La2CoP2Se (P-6m2)

La2CoP2Se was built from La2CuP2Se (P-6m2; itself a randomly generated crystal) by replacing Cu by Co.

Method
We optimised the atoms and lattice with plane-wave PBEsol in VASP, keeping the symmetry. For comparison we relaxed it with the machine-learned potential MACE-MPA-0.

Computing times, on virtual CPUs of a shared Intel Xeon server
Method | k-points | One run
PBEsol (VASP) | 11×11×4 | 2.9 min on 4 CPUs
MACE-MPA-0 | n/a | under 1 s on 1 CPU
One run is the wall time to compute the 6-atom cell from scratch, at fixed geometry with those k-points, plus any analysis of its bands, orbitals and charges, which differs between methods.

A machine-learned potential finds that this structure, once disturbed, distorts and gains at least 415 meV per atom. The formation energy's elemental references include orthorhombic P. The density of states is a broadened average over interpolated bands, and can be 20% or more from the value at the Fermi level itself. The spins were started parallel, and another order may lie lower.

Structure
The crystal is hexagonal, P-6m2 (No. 187), with a = 4.395 Å, c = 10.615 Å. Its sites are P 2i (2/3, 1/3, 0.2996); Co 1f (2/3, 1/3, 1/2); Se 1a (0, 0, 0); La 2h (1/3, 2/3, 0.1867).

Stability
At 0 K, MACE-MPA-0 finds a vibration that is very soft or unstable.

Properties
Property | Method and value
Formation energy (eV/atom) | PBEsol gives −0.642, MACE-MPA-0 gives −0.695
Spin moment per atom (μB) | PBEsol gives 0.50
Volume per atom (Å³) | PBEsol gives 29.59, MACE-MPA-0 gives 31.62
Density of states at E_F (states/eV per atom) | PBEsol gives 0.97

It has no band gap in PBEsol, and the states at the Fermi level are mainly Co d.